Relaxed point defects in GeTi3O8 (P2/m)

Each is one defect in a periodic cell, named by the atoms that it adds and removes. Nearby atoms may have rearranged, and its site needn't be the most stable one. Unless it was free, the lattice is the bulk crystal's, which may come from another functional.

O in place of one Ti atom (Ge8O65Ti23, charge -4), loosely relaxed in r2SCAN:
96
Lattice="0.0444 5.8541 -9.1114 -0.0444 5.8541 9.1114 9.1264 5.8541 0.0034" pbc="T T T"
O 1.343 5.848 -7.745
Ti 2.327 7.303 -6.871
Ti 6.943 10.224 -6.803
O 3.159 5.847 -5.926
O 3.14 8.797 -5.909
O 7.839 11.7 -5.893
O 5.469 7.3 -5.48
O 5.485 10.25 -5.464
O 0.917 4.379 -5.383
O 0.918 7.315 -5.383
Ti 4.586 8.789 -4.571
Ge 0.041 5.848 -4.532
Ge 0.042 8.77 -4.528
O 3.672 10.19 -3.73
O 8.297 10.234 -3.67
O 8.295 13.166 -3.669
O 3.7 7.304 -3.641
O 1.375 2.897 -3.152
O 1.371 5.845 -3.171
O 6.027 8.748 -3.22
O 1.376 8.794 -3.152
O 5.987 11.698 -3.179
Ti 2.263 4.364 -2.264
Ti 2.269 7.33 -2.263
Ti 6.872 7.325 -2.244
Ti 6.834 10.248 -2.237
Ti 2.317 10.276 -2.189
Ti 6.831 13.147 -2.235
O 3.685 11.699 -1.868
O 3.158 2.912 -1.368
O 3.141 5.845 -1.379
O 3.158 8.778 -1.368
O 7.818 8.755 -1.371
O 7.811 11.7 -1.365
O 7.818 14.645 -1.372
O 0.811 1.484 -0.854
O 0.878 4.386 -0.852
O 5.47 4.409 -0.908
O 0.877 7.306 -0.853
O 5.47 7.283 -0.906
O 5.561 10.074 -0.949
O 0.812 10.209 -0.856
O 5.558 13.325 -0.95
O 2.692 11.7 -0.835
Ti 4.584 5.845 0.03
Ge 9.102 5.846 0.007
Ge 9.106 8.778 0.003
Ti 4.598 8.914 0.04
Ge 9.123 11.7 -0.004
Ti 4.6 14.487 0.042
Ge 9.107 14.624 0.002
O 8.239 10.237 0.843
O 8.24 13.164 0.841
O 3.657 4.41 0.928
O 3.657 7.28 0.927
O 8.237 7.307 0.874
O 8.237 16.093 0.873
O 3.61 10.072 1.014
O 3.611 13.329 1.014
O 1.276 2.945 1.38
O 1.293 5.847 1.369
O 6.003 5.846 1.412
O 1.276 8.75 1.379
O 6.006 8.757 1.415
O 6.064 11.703 1.446
O 6.007 14.647 1.413
Ti 2.243 4.371 2.246
Ti 2.244 7.332 2.247
Ti 2.282 10.251 2.241
Ti 6.897 7.331 2.311
Ti 6.852 10.288 2.253
Ti 6.856 13.123 2.251
O 3.111 5.848 3.178
O 3.096 8.752 3.203
O 7.794 8.765 3.221
O 7.806 11.703 3.225
O 7.795 14.636 3.221
O 5.442 7.297 3.648
O 5.422 10.247 3.633
O 0.868 4.388 3.724
O 0.87 7.304 3.723
Ti 4.492 5.862 4.521
Ti 4.539 8.785 4.548
Ge 0.001 5.847 4.584
Ge -0.001 8.775 4.582
Ti 4.564 11.716 4.562
O 3.626 7.357 5.383
O 8.251 10.243 5.44
O 8.252 13.158 5.441
O 3.655 10.242 5.47
O 5.981 8.798 5.891
O 5.973 11.702 5.916
O 1.335 5.844 5.958
Ti 2.276 7.271 6.928
Ti 6.827 10.222 6.867
O 7.749 11.7 7.762

O in place of one Ti atom (Ge8O65Ti23, charge -6), loosely relaxed in r2SCAN:
96
Lattice="0.0444 5.8541 -9.1114 -0.0444 5.8541 9.1114 9.1264 5.8541 0.0034" pbc="T T T"
Ti 4.443 8.549 -8.907
O 3.917 8.741 -6.904
Ti 6.952 10.195 -6.875
Ti 2.432 7.36 -6.843
O 7.79 11.659 -5.933
O 0.802 7.224 -5.496
O 5.504 7.274 -5.494
O 5.503 10.23 -5.488
O 0.91 4.363 -5.435
O 2.552 8.741 -5.343
Ti 4.395 8.742 -4.897
Ge 0.023 8.729 -4.593
Ge 9.124 11.68 -4.563
Ti 4.621 11.656 -4.524
O 3.741 7.28 -3.677
O 3.749 10.198 -3.677
O 8.293 10.211 -3.713
O 8.265 13.14 -3.706
O 1.362 5.831 -3.23
O 1.306 8.74 -3.183
O 6.076 8.733 -3.237
O 6.006 11.691 -3.172
Ti 2.279 4.347 -2.306
Ti 2.266 7.306 -2.33
Ti 6.876 7.337 -2.302
Ti 2.305 10.242 -2.298
Ti 6.835 10.2 -2.273
Ti 6.789 13.149 -2.151
O 3.169 5.853 -1.491
O 3.133 11.652 -1.525
O 3.15 8.738 -1.43
O 7.869 8.736 -1.388
O 7.827 11.676 -1.359
O 7.876 14.637 -1.379
O 5.488 7.298 -0.969
O 5.549 10.081 -0.987
O 0.911 1.436 -0.865
O 0.905 4.363 -0.875
O 5.514 4.42 -0.949
O 0.915 7.274 -0.868
O 0.929 10.216 -0.857
O 5.54 13.359 -0.928
Ti 4.616 5.809 -0.085
Ge 0.03 2.895 -0.01
Ge 0.033 5.813 -0.016
Ge 0.047 8.751 -0.024
Ti 4.559 8.908 -0.031
Ge 0.036 11.682 -0.019
O 3.416 12.988 0.65
O 3.542 4.506 0.688
O 8.272 7.286 0.841
O 8.271 10.204 0.834
O 8.29 13.136 0.827
O 8.289 16.075 0.838
O 3.676 7.279 0.889
O 3.593 10.055 0.967
O 6.1 14.611 1.311
O 1.324 2.912 1.356
O 1.332 5.81 1.368
O 5.999 5.817 1.354
O 1.309 8.72 1.362
O 6 8.732 1.357
O 1.313 11.67 1.374
O 6.059 11.687 1.397
Ti 2.286 7.263 2.188
Ti 2.279 10.269 2.218
Ti 6.829 10.257 2.203
Ti 6.882 13.101 2.2
Ti 2.353 4.27 2.317
Ti 6.883 7.299 2.258
O 3.155 5.784 3.171
O 3.12 8.721 3.205
O 7.753 8.737 3.172
O 3.163 11.705 3.159
O 7.768 11.69 3.19
O 7.802 14.617 3.173
O 0.763 4.398 3.619
O 5.447 7.277 3.625
O 5.437 10.208 3.609
O 0.871 7.286 3.669
Ge -0.021 5.828 4.525
Ti 4.539 8.749 4.497
Ge 0.012 8.757 4.525
Ti 4.602 11.698 4.592
O 3.678 7.29 5.443
O 3.669 10.227 5.433
O 8.238 10.217 5.394
O 8.263 13.148 5.39
O 1.312 5.82 5.868
O 1.333 8.763 5.89
O 5.99 8.785 5.895
O 6.009 11.681 5.89
Ti 2.283 7.244 6.867
Ti 6.854 10.197 6.854
O 3.113 8.775 7.684
O 7.817 11.683 7.731

O in place of one Ti atom (Ge8O65Ti23, charge -1, atomic moments summing to 0.9 μB), loosely relaxed in r2SCAN:
96
Lattice="0.0444 5.8541 -9.1114 -0.0444 5.8541 9.1114 9.1264 5.8541 0.0034" pbc="T T T"
O 3.607 7.557 -8.084
O 1.349 5.859 -7.742
Ti 2.288 7.314 -6.828
Ti 6.928 10.218 -6.811
O 3.121 8.819 -5.87
O 7.818 11.708 -5.905
O 5.452 7.322 -5.475
O 5.458 10.252 -5.455
O 0.886 4.396 -5.395
O 0.88 7.315 -5.39
Ti 4.594 8.769 -4.561
Ge 9.113 11.732 -4.51
O 3.684 7.3 -3.651
O 8.29 10.228 -3.703
O 8.253 13.183 -3.686
O 3.683 10.25 -3.604
O 1.334 2.926 -3.192
O 1.347 5.839 -3.183
O 1.324 8.737 -3.2
O 6.048 8.745 -3.226
O 6.003 11.693 -3.171
Ti 2.17 10.125 -2.351
Ti 6.932 7.316 -2.307
Ti 6.88 10.253 -2.255
Ti 2.288 4.417 -2.24
Ti 2.273 7.274 -2.242
Ti 6.834 13.147 -2.218
O 3.127 2.918 -1.4
O 3.154 5.843 -1.381
O 7.869 8.735 -1.402
O 3.145 8.756 -1.425
O 7.821 11.705 -1.372
O 7.821 14.651 -1.371
O 3.171 11.581 -1.233
O 5.577 10.041 -0.979
O 5.499 13.28 -0.966
O 0.891 4.389 -0.853
O 5.466 4.409 -0.914
O 0.886 7.314 -0.855
O 5.488 7.273 -0.938
O 0.879 10.236 -0.861
O 0.914 1.447 -0.836
Ti 4.704 8.738 -0.123
Ge 0.004 2.924 0.001
Ge 0 5.852 -0.003
O 3.818 11.461 -0.035
Ti 4.599 14.5 -0.006
Ge 9.119 14.633 0.002
Ge 9.121 17.557 0.003
Ti 4.595 5.774 0.085
O 3.502 10.32 0.641
O 8.238 7.314 0.848
O 8.229 10.241 0.825
O 8.245 13.173 0.842
O 3.644 4.423 0.929
O 3.66 7.313 0.883
O 8.248 16.102 0.861
O 1.265 2.96 1.4
O 1.306 5.865 1.37
O 5.991 5.853 1.403
O 1.313 8.795 1.36
O 5.944 8.766 1.396
O 6.016 11.707 1.429
O 5.997 14.655 1.388
Ti 2.286 7.319 2.217
Ti 6.837 10.292 2.209
Ti 6.835 13.12 2.22
Ti 2.225 4.375 2.27
Ti 6.888 7.332 2.299
Ti 2.129 10.252 2.367
O 3.154 8.826 3.102
O 3.124 11.683 3.141
O 3.109 5.873 3.188
O 7.764 8.776 3.182
O 7.79 11.708 3.189
O 7.774 14.639 3.196
O 0.857 4.39 3.716
O 0.876 7.328 3.706
O 5.422 7.304 3.66
O 5.432 10.242 3.651
Ge -0.01 5.846 4.522
Ge 9.055 8.776 4.537
Ge 9.068 14.617 4.537
Ti 4.51 5.847 4.569
Ti 4.587 8.79 4.553
Ti 4.56 11.706 4.569
O 3.632 10.236 5.45
O 8.244 10.253 5.421
O 8.257 13.144 5.406
O 3.636 7.316 5.496
O 5.975 8.802 5.906
O 5.973 11.702 5.916
O 1.352 5.849 5.959
Ti 2.151 7.406 6.777
Ti 6.848 10.235 6.856
O 7.779 11.705 7.74

O in place of one Ti atom (Ge8O65Ti23, charge -3, atomic moments summing to 0.9 μB), loosely relaxed in r2SCAN:
96
Lattice="0.0444 5.8541 -9.1114 -0.0444 5.8541 9.1114 9.1264 5.8541 0.0034" pbc="T T T"
O 3.601 7.58 -8.109
O 1.335 5.842 -7.733
Ti 2.307 7.319 -6.868
Ti 6.926 10.232 -6.841
O 3.147 5.847 -5.935
O 3.116 8.814 -5.882
O 7.82 11.708 -5.917
O 5.453 7.32 -5.501
O 5.466 10.256 -5.484
O 0.863 4.402 -5.39
O 0.876 7.322 -5.412
Ti 4.592 8.777 -4.572
Ge 9.127 8.767 -4.55
Ge 9.109 11.748 -4.529
O 3.704 7.316 -3.653
O 3.711 10.238 -3.655
O 8.275 10.249 -3.71
O 8.25 13.188 -3.692
O 1.336 2.948 -3.214
O 1.342 5.865 -3.204
O 1.345 8.767 -3.206
O 6.044 8.75 -3.245
O 6.006 11.707 -3.193
Ti 2.253 4.38 -2.294
Ti 2.251 7.33 -2.299
Ti 6.924 7.33 -2.303
Ti 2.269 10.292 -2.286
Ti 6.884 10.269 -2.285
Ti 6.822 13.165 -2.224
O 3.083 11.716 -1.511
O 3.139 2.945 -1.417
O 3.136 5.857 -1.403
O 7.864 8.746 -1.409
O 3.146 8.787 -1.387
O 7.821 11.713 -1.382
O 7.829 14.66 -1.378
O 5.591 10.055 -1.013
O 5.515 13.277 -0.971
O 0.887 4.398 -0.865
O 5.468 4.417 -0.924
O 0.891 7.326 -0.862
O 5.483 7.275 -0.938
O 0.903 1.464 -0.838
O 0.895 10.251 -0.849
Ti 4.684 8.784 -0.165
Ge 0.005 2.928 -0.017
Ti 4.526 5.794 0.031
Ge 0.007 5.861 -0.018
Ge 0.008 8.789 -0.014
Ti 4.579 14.496 -0.024
O 3.832 11.112 0.574
O 8.25 7.314 0.84
O 8.242 10.247 0.815
O 8.254 13.181 0.83
O 8.248 16.105 0.841
O 3.641 4.423 0.923
O 3.659 7.284 0.91
O 3.675 9.916 1.144
O 1.264 2.96 1.387
O 1.299 5.86 1.364
O 5.992 5.855 1.383
O 1.3 8.795 1.374
O 6.016 8.759 1.355
O 6.065 11.71 1.419
O 6 14.653 1.374
Ti 2.264 7.329 2.236
Ti 6.856 10.278 2.216
Ti 6.847 13.131 2.219
Ti 2.216 4.38 2.272
Ti 6.881 7.334 2.263
Ti 2.126 10.274 2.391
O 3.096 5.86 3.192
O 3.056 8.764 3.236
O 7.77 8.775 3.189
O 7.781 11.706 3.198
O 7.778 14.653 3.197
O 5.42 7.32 3.627
O 5.408 10.241 3.613
O 0.836 4.388 3.688
O 0.834 7.322 3.68
Ti 4.525 5.855 4.532
Ge 9.101 11.702 4.531
Ti 4.545 8.777 4.551
Ge 9.084 8.777 4.557
Ti 4.576 11.705 4.554
O 8.222 10.246 5.409
O 3.651 10.261 5.449
O 8.226 13.159 5.402
O 3.661 7.326 5.453
O 1.279 5.856 5.878
O 5.968 8.811 5.902
O 5.974 11.709 5.905
Ti 2.233 7.287 6.848
Ti 6.838 10.236 6.855
O 7.78 11.713 7.731
Ge -0.041 5.857 9.101

O in place of one Ge atom (Ge7O65Ti24, charge -2), loosely relaxed in r2SCAN:
96
Lattice="0.0444 5.8541 -9.1114 -0.0444 5.8541 9.1114 9.1264 5.8541 0.0034" pbc="T T T"
O 9.1 11.388 -8.362
Ti 2.243 7.338 -6.841
Ti 6.806 10.261 -6.715
O 3.135 5.86 -5.994
O 3.119 8.746 -5.949
O 7.793 8.772 -5.876
O 7.801 11.714 -5.905
O 0.841 7.311 -5.464
O 5.462 7.338 -5.493
O 5.451 10.242 -5.458
O 0.88 4.373 -5.419
Ge 9.131 11.705 -4.563
Ti 4.566 8.777 -4.481
Ge 9.137 8.78 -4.549
O 3.685 7.296 -3.679
O 3.679 10.231 -3.665
O 8.257 10.253 -3.699
O 8.272 13.171 -3.686
O 1.383 8.725 -3.277
O 1.359 2.956 -3.231
O 1.349 5.853 -3.236
O 5.977 8.786 -3.177
O 5.983 11.723 -3.167
Ti 2.274 4.387 -2.318
Ti 2.264 7.319 -2.306
Ti 6.858 10.243 -2.306
Ti 6.895 13.18 -2.274
Ti 6.957 7.278 -2.223
Ti 2.168 10.239 -2.217
O 3.185 2.966 -1.413
O 3.17 5.851 -1.406
O 3.202 8.73 -1.429
O 7.788 8.832 -1.396
O 3.135 11.706 -1.384
O 7.779 11.716 -1.368
O 7.785 14.621 -1.314
O 0.95 9.985 -0.981
O 0.913 1.659 -0.896
O 0.876 4.431 -0.877
O 5.462 4.386 -0.91
O 0.891 7.263 -0.888
O 5.481 7.328 -0.878
O 5.449 10.251 -0.897
O 5.45 13.169 -0.901
Ti 4.565 5.851 -0.011
Ge 0.071 8.73 -0.034
Ti 4.551 8.776 -0.001
Ge 9.12 8.826 -0.029
Ti 4.521 11.703 -0.012
Ge 9.122 11.711 -0.019
O 3.675 4.387 0.916
O 3.673 7.289 0.91
O 8.104 7.673 0.928
O 3.634 10.251 0.892
O 8.241 10.309 0.854
O 3.623 13.179 0.885
O 8.284 13.179 0.866
O 8.431 15.999 1.045
O 1.392 8.731 1.348
O 1.318 2.947 1.358
O 1.331 5.846 1.354
O 6.015 5.83 1.362
O 5.88 8.846 1.439
O 1.229 11.556 1.411
O 5.969 11.735 1.384
O 6.026 14.663 1.359
Ti 6.935 7.341 2.179
Ti 2.227 4.386 2.281
Ti 2.222 7.288 2.283
Ti 6.875 10.243 2.258
Ti 6.863 13.177 2.272
Ti 2.289 10.174 2.358
O 3.108 5.832 3.183
O 3.128 8.741 3.19
O 7.764 11.725 3.217
O 7.723 8.839 3.259
O 5.423 10.262 3.636
O 0.836 4.394 3.682
O 0.84 7.315 3.686
O 5.408 7.307 3.661
Ge -0.023 5.856 4.56
Ti 4.461 5.903 4.616
Ti 4.624 8.75 4.588
Ge 9.088 8.781 4.551
Ti 4.594 11.698 4.551
O 8.256 10.245 5.442
O 3.636 10.265 5.428
O 8.241 13.176 5.43
O 3.643 7.341 5.47
O 1.303 5.86 5.904
O 5.971 8.783 5.942
O 5.95 11.714 5.913
Ti 6.919 10.293 6.886
Ti 2.076 7.32 6.952
O 7.686 11.713 7.7
Ti 4.513 8.785 9.075

O in place of one Ge atom (Ge7O65Ti24, charge -4), loosely relaxed in r2SCAN:
96
Lattice="0.0444 5.8541 -9.1114 -0.0444 5.8541 9.1114 9.1264 5.8541 0.0034" pbc="T T T"
O 5.939 8.726 -7.676
O 8.547 10.835 -7.61
Ti 2.272 7.305 -6.829
Ti 6.961 10.244 -6.847
O 3.175 5.862 -5.912
O 3.194 8.819 -5.943
O 7.685 11.798 -5.709
O 5.507 7.316 -5.454
O 5.485 10.262 -5.46
O 0.879 4.427 -5.429
O 0.864 7.329 -5.448
Ti 4.608 8.846 -4.551
Ge 9.131 11.727 -4.534
O 3.705 7.321 -3.666
O 8.293 10.233 -3.683
O 3.7 10.256 -3.662
O 8.311 13.197 -3.655
O 1.395 8.754 -3.254
O 1.363 5.862 -3.226
O 6.005 8.797 -3.18
O 6.004 11.702 -3.191
Ti 2.276 4.386 -2.298
Ti 2.327 7.324 -2.325
Ti 6.942 7.282 -2.254
Ti 6.904 10.24 -2.286
Ti 6.845 13.201 -2.344
Ti 2.161 10.244 -2.189
O 3.194 2.968 -1.415
O 3.182 5.853 -1.414
O 3.202 8.751 -1.421
O 7.791 8.81 -1.359
O 3.142 11.711 -1.376
O 7.791 11.698 -1.383
O 7.822 14.565 -1.439
O 0.929 1.67 -0.928
O 0.882 4.407 -0.872
O 5.493 4.393 -0.883
O 0.912 7.241 -0.889
O 5.486 7.331 -0.887
O 0.939 10.024 -0.931
O 5.459 10.262 -0.907
O 5.463 13.172 -0.911
Ge 0.051 8.68 -0.092
Ge 0.004 2.925 0.006
Ti 4.564 2.94 0.007
Ti 4.595 5.87 0.011
Ti 4.584 8.801 0.007
Ti 4.54 11.727 -0.017
Ge 9.123 11.682 -0.015
O 7.927 15.785 0.564
O 8.247 13.123 0.826
O 3.663 4.413 0.885
O 3.649 7.325 0.882
O 3.658 10.239 0.884
O 8.248 10.27 0.865
O 3.684 13.195 0.888
O 8.188 7.565 0.968
O 1.536 11.786 1.336
O 1.348 2.971 1.365
O 1.327 5.859 1.361
O 5.949 5.867 1.392
O 1.269 8.777 1.358
O 5.927 8.825 1.414
O 5.967 11.707 1.387
Ti 6.972 7.298 2.214
Ti 2.146 10.328 2.195
Ti 2.235 4.393 2.275
Ti 2.249 7.355 2.287
Ti 6.874 10.221 2.289
Ti 6.842 13.161 2.262
O 3.1 8.796 3.15
O 3.116 5.877 3.163
O 7.78 11.713 3.21
O 7.787 14.615 3.191
O 7.744 8.836 3.269
O 5.388 7.351 3.635
O 5.433 10.262 3.641
O 0.854 4.404 3.692
O 0.854 7.322 3.686
Ge -0.007 8.794 4.538
Ti 4.519 8.759 4.539
Ti 4.567 11.706 4.541
Ge -0.016 2.941 4.563
Ge -0.016 5.866 4.556
Ti 4.516 5.886 4.562
O 8.262 10.257 5.438
O 8.25 13.193 5.409
O 3.647 7.332 5.458
O 3.645 10.266 5.451
O 1.305 5.861 5.908
O 1.338 8.817 5.858
O 5.95 8.791 5.923
O 5.95 11.706 5.932
Ti 2.105 7.324 6.934
Ti 6.932 10.305 6.906
O 7.731 11.74 7.662

O in place of one Ge atom (Ge7O65Ti24, charge -1, atomic moments summing to 0.9 μB), loosely relaxed in r2SCAN:
96
Lattice="0.0444 5.8541 -9.1114 -0.0444 5.8541 9.1114 9.1264 5.8541 0.0034" pbc="T T T"
O 0.047 5.523 -8.464
Ti 2.323 7.415 -6.782
Ti 6.769 10.271 -6.694
O 3.1 5.854 -6.008
O 3.148 8.778 -5.928
O 7.8 8.792 -5.899
O 7.807 11.713 -5.915
O 0.852 7.308 -5.472
O 5.462 7.34 -5.489
O 0.882 4.377 -5.427
O 5.447 10.251 -5.442
Ge 9.133 8.782 -4.553
Ge 9.133 11.705 -4.564
Ti 4.6 8.775 -4.443
O 3.688 7.295 -3.682
O 3.686 10.232 -3.652
O 8.256 10.252 -3.7
O 8.273 13.171 -3.692
O 1.382 8.731 -3.275
O 1.355 2.953 -3.23
O 1.352 5.85 -3.237
O 5.988 8.786 -3.166
O 5.986 11.72 -3.16
Ti 2.266 4.385 -2.318
Ti 2.269 7.314 -2.321
Ti 6.87 10.249 -2.288
Ti 6.892 13.172 -2.277
Ti 6.966 7.278 -2.212
Ti 2.175 10.247 -2.23
O 3.18 2.962 -1.413
O 3.169 5.85 -1.41
O 3.193 8.732 -1.431
O 7.783 8.825 -1.377
O 3.123 11.703 -1.373
O 7.779 11.712 -1.365
O 7.786 14.619 -1.313
O 0.946 9.982 -0.971
O 0.911 1.655 -0.89
O 0.876 4.417 -0.869
O 5.459 4.392 -0.913
O 0.898 7.239 -0.895
O 5.473 7.328 -0.882
O 5.44 10.254 -0.893
O 5.446 13.167 -0.901
Ge 0.088 8.689 -0.063
Ti 4.551 5.856 -0.013
Ti 4.548 8.776 -0.014
Ge 9.12 8.808 -0.008
Ti 4.518 11.709 -0.004
Ge 9.116 11.694 -0.025
O 3.673 4.388 0.915
O 3.663 7.296 0.91
O 8.137 7.606 0.945
O 3.606 10.255 0.897
O 8.247 10.29 0.859
O 3.617 13.178 0.893
O 8.288 13.175 0.857
O 8.428 16.064 0.989
O 1.333 2.946 1.373
O 1.327 5.845 1.351
O 5.999 5.837 1.37
O 1.374 8.732 1.354
O 5.897 8.84 1.425
O 1.127 11.546 1.37
O 5.969 11.739 1.383
O 6.028 14.673 1.357
Ti 6.913 7.339 2.198
Ti 2.211 4.413 2.263
Ti 2.214 7.28 2.282
Ti 6.87 10.252 2.261
Ti 6.863 13.186 2.269
Ti 2.311 10.134 2.383
O 3.104 5.838 3.187
O 3.127 8.733 3.195
O 7.72 8.835 3.249
O 7.76 11.731 3.21
O 5.418 10.258 3.629
O 0.836 4.395 3.677
O 0.838 7.316 3.684
O 5.406 7.309 3.668
Ge 9.088 8.782 4.543
Ti 4.448 5.914 4.629
Ti 4.634 8.758 4.608
Ti 4.61 11.692 4.565
Ge 9.099 11.71 4.559
O 8.248 10.244 5.435
O 3.64 10.263 5.427
O 8.233 13.179 5.424
O 3.644 7.348 5.477
O 1.295 5.857 5.906
O 5.976 8.781 5.947
O 5.95 11.713 5.911
Ti 6.928 10.29 6.887
Ti 2.07 7.317 6.952
O 7.695 11.71 7.698
Ti 4.519 8.793 9.063

O in place of one Ge atom (Ge7O65Ti24, charge -3, atomic moments summing to 0.9 μB), loosely relaxed in r2SCAN:
96
Lattice="0.0444 5.8541 -9.1114 -0.0444 5.8541 9.1114 9.1264 5.8541 0.0034" pbc="T T T"
O 5.933 8.757 -7.651
O 8.576 10.79 -7.698
Ti 2.267 7.299 -6.84
Ti 6.799 10.286 -6.747
O 3.191 5.864 -5.903
O 3.191 8.819 -5.932
O 7.82 8.813 -5.934
O 7.67 11.785 -5.719
O 0.855 4.436 -5.467
O 0.857 7.328 -5.452
O 5.511 7.33 -5.451
O 5.458 10.263 -5.45
Ti 4.572 8.812 -4.506
Ge 9.126 11.729 -4.544
O 3.71 7.314 -3.664
O 8.294 10.239 -3.681
O 8.312 13.199 -3.659
O 3.697 10.253 -3.645
O 1.396 8.755 -3.251
O 1.372 5.857 -3.239
O 6.004 8.796 -3.176
O 6 11.705 -3.186
Ti 2.266 4.384 -2.311
Ti 2.32 7.323 -2.336
Ti 6.9 10.237 -2.287
Ti 6.862 13.192 -2.33
Ti 6.966 7.271 -2.24
Ti 2.163 10.254 -2.192
O 3.187 2.967 -1.409
O 3.189 5.852 -1.417
O 3.194 8.748 -1.417
O 3.137 11.714 -1.366
O 7.792 11.699 -1.378
O 7.824 14.579 -1.426
O 7.784 8.803 -1.348
O 0.919 1.669 -0.931
O 0.882 4.399 -0.873
O 5.503 4.388 -0.88
O 0.925 7.209 -0.911
O 5.491 7.327 -0.89
O 0.93 10.03 -0.933
O 5.462 10.265 -0.909
O 5.467 13.181 -0.905
Ge 0.098 8.644 -0.135
Ge 0.002 2.915 0.017
Ti 4.552 2.942 -0.009
Ti 4.577 5.865 -0.026
Ti 4.589 8.797 -0.008
Ti 4.543 11.731 -0.02
Ge 9.125 11.667 -0.014
O 7.958 15.752 0.647
O 8.26 13.142 0.813
O 3.672 4.42 0.892
O 3.671 7.319 0.889
O 3.676 10.239 0.89
O 8.25 10.26 0.87
O 3.69 13.198 0.893
O 8.203 7.52 0.98
O 1.294 8.781 1.336
O 1.544 11.776 1.335
O 1.353 2.966 1.367
O 1.331 5.861 1.357
O 5.984 5.855 1.385
O 5.945 8.826 1.411
O 5.979 11.725 1.388
Ti 6.964 7.329 2.232
Ti 2.19 10.331 2.201
Ti 2.243 4.393 2.282
Ti 2.243 7.346 2.273
Ti 6.875 10.249 2.278
Ti 6.857 13.182 2.27
O 3.109 5.877 3.174
O 3.098 8.796 3.155
O 7.78 11.728 3.206
O 7.737 8.836 3.262
O 5.371 7.341 3.644
O 5.439 10.256 3.634
O 0.854 4.407 3.686
O 0.849 7.334 3.677
Ge -0.009 5.871 4.55
Ge -0.012 8.805 4.527
Ti 4.523 8.771 4.533
Ti 4.582 11.697 4.53
Ge -0.012 2.944 4.554
Ti 4.48 5.914 4.605
O 8.262 10.259 5.428
O 8.252 13.199 5.407
O 3.641 7.343 5.471
O 3.653 10.268 5.456
O 1.304 5.864 5.91
O 1.339 8.82 5.85
O 5.953 8.781 5.921
O 5.957 11.709 5.921
Ti 2.095 7.324 6.939
Ti 6.912 10.295 6.859
O 7.715 11.709 7.676

Ti in place of one O atom (Ge8O63Ti25, charge +2), loosely relaxed in r2SCAN:
96
Lattice="0.0444 5.8541 -9.1114 -0.0444 5.8541 9.1114 9.1264 5.8541 0.0034" pbc="T T T"
Ti 6.932 10.26 -6.885
Ti 2.297 7.311 -6.795
O 3.143 5.867 -5.89
O 3.144 8.751 -5.888
O 7.807 11.671 -5.901
O 5.432 10.16 -5.518
O 0.912 4.378 -5.406
O 0.877 7.309 -5.433
O 5.396 7.311 -5.386
Ge 0.037 5.83 -4.572
Ti 4.503 5.796 -4.421
Ti 4.502 8.821 -4.415
O 8.255 13.163 -3.76
O 8.298 10.239 -3.671
O 3.677 7.31 -3.602
O 3.642 10.276 -3.644
O 5.947 11.561 -3.297
O 1.341 2.911 -3.174
O 1.34 5.851 -3.194
O 1.341 8.768 -3.195
O 5.982 8.778 -3.147
Ti 6.663 13.162 -2.763
Ti 2.197 4.41 -2.259
Ti 6.894 7.306 -2.293
Ti 2.195 10.209 -2.261
Ti 2.211 7.308 -2.204
Ti 6.938 10.228 -2.247
O 7.591 11.839 -1.479
O 7.589 14.489 -1.479
O 3.113 2.929 -1.354
O 3.154 5.805 -1.373
O 3.155 8.816 -1.375
O 7.801 8.757 -1.361
O 3.112 11.691 -1.353
O 5.41 13.164 -1.017
O 0.888 1.456 -0.867
O 5.472 4.367 -0.875
O 5.464 7.308 -0.893
O 5.474 10.253 -0.876
O 0.825 4.409 -0.849
O 0.979 7.309 -0.846
O 0.824 10.209 -0.85
Ti 7.187 13.161 -0.097
Ge 0.022 0.022 -0.012
Ge 0.021 2.888 -0.011
Ti 4.462 2.951 -0.032
Ti 4.572 5.857 -0.006
Ti 4.58 8.77 -0.016
Ti 4.458 11.675 -0.034
Ge 0.086 5.818 0.157
Ge 0.083 8.801 0.158
O 3.677 7.31 0.905
O 8.276 7.308 0.882
O 8.26 10.105 0.908
O 8.261 16.221 0.906
O 3.725 4.359 0.961
O 3.726 10.26 0.958
O 3.745 13.163 0.953
O 6.265 11.886 1.246
O 6.26 14.442 1.246
O 1.376 2.918 1.345
O 1.376 11.702 1.343
O 1.402 5.835 1.424
O 5.977 5.861 1.41
O 1.401 8.785 1.423
O 5.977 8.757 1.41
Ti 6.887 10.212 2.227
Ti 2.232 4.333 2.312
Ti 2.279 7.311 2.313
Ti 6.93 7.309 2.256
Ti 2.232 10.289 2.307
Ti 6.775 13.162 2.711
O 3.136 5.841 3.171
O 3.135 8.78 3.17
O 7.762 8.801 3.21
O 7.811 11.679 3.217
O 7.812 14.647 3.215
O 5.386 10.312 3.594
O 0.867 4.387 3.706
O 0.873 7.309 3.712
O 5.486 7.311 3.694
Ti 4.531 5.819 4.443
Ti 4.525 8.797 4.445
Ge -0.008 2.934 4.54
Ge -0.002 5.844 4.578
Ge 0.001 8.774 4.577
O 8.251 10.232 5.443
O 8.201 13.164 5.387
O 3.665 7.309 5.467
O 3.596 10.2 5.468
O 5.9 8.911 5.816
O 1.298 5.855 5.935
O 5.935 11.697 5.962
Ti 2.244 7.31 6.769
Ti 6.886 10.245 6.867
O 7.757 11.716 7.751
